Relaxed surfaces of W3B2 (Fddd)

Miller indices refer to the conventional cell with roughly a = 4.3 Å, b = 13.0 Å, c = 16.4 Å. A slab's termination, or an adsorbate's site, needn't be the most stable one. Unless it was free, the lattice is the bulk crystal's, which may come from another functional.

A (001) slab with O added as an adsorbate (B32OW48), relaxed in RPBE with the first 40 atoms held:
81
Lattice="2.192 6.5797 0 -8.768 0 0 0 0 30.6294" pbc="T T F"
B -7.674 1.15 6.3
B -3.29 1.15 6.3
B -3.286 5.429 6.3
B 1.098 5.429 6.3
W -5.488 1.028 6.824
W -1.104 1.028 6.824
W -5.472 5.552 6.824
W -1.088 5.552 6.824
W -3.288 3.29 6.868
W 1.096 3.29 6.868
W -5.48 3.29 8.499
W -1.096 3.29 8.499
W -7.681 1.1 8.645
W -3.297 1.1 8.645
W -3.279 5.48 8.645
W 1.105 5.48 8.645
B -5.471 1.132 9.266
B -1.087 1.132 9.266
B -5.489 5.448 9.266
B -1.105 5.448 9.266
B -6.577 2.184 10.36
B -2.193 2.184 10.36
B -4.383 4.396 10.36
B 0.001 4.396 10.36
W -6.576 0 11.086
W -2.192 0 11.086
W -4.381 2.186 11.06
W 0.003 2.186 11.06
W -6.579 4.394 11.06
W -2.195 4.394 11.06
W -4.384 0 12.801
W 0 0 12.801
W -6.577 2.184 12.828
W -2.193 2.184 12.828
W -4.383 4.396 12.828
W 0.001 4.396 12.828
B -4.365 2.173 13.544
B 0.019 2.173 13.544
B -6.595 4.406 13.544
B -2.211 4.406 13.544
B -5.499 1.117 14.589
B -1.115 1.117 14.589
B -5.461 5.463 14.588
B -1.078 5.463 14.589
W -7.67 1.106 15.3
W -3.287 1.107 15.302
W -5.479 3.288 15.331
W -1.094 3.29 15.328
W -3.291 5.477 15.304
W 1.094 5.473 15.303
W -3.292 3.291 17.042
W 1.095 3.289 17.041
W -5.485 1.105 17.072
W -1.095 1.106 17.069
W -5.478 5.478 17.071
W -1.097 5.476 17.067
B -7.665 1.116 17.789
B -3.288 1.107 17.761
B -3.293 5.475 17.77
B 1.089 5.473 17.764
B -6.568 4.415 18.849
B -4.404 2.157 18.864
B -0.011 2.167 18.864
B -2.188 4.425 18.857
W -6.58 2.187 19.536
W -2.177 2.186 19.472
W -4.402 4.379 19.475
W -0.008 4.394 19.478
W -4.378 0.004 19.632
W 2.182 6.578 19.607
W -4.364 2.271 21.308
W -0.025 2.252 21.336
W -6.596 4.349 21.285
W -2.191 4.327 21.293
W -4.388 6.549 21.293
W -0.007 6.572 21.251
B -2.191 2.142 21.808
B -4.383 4.444 21.823
B -0.006 4.435 21.83
B -6.498 2.178 21.987
O -7.445 1.365 22.704
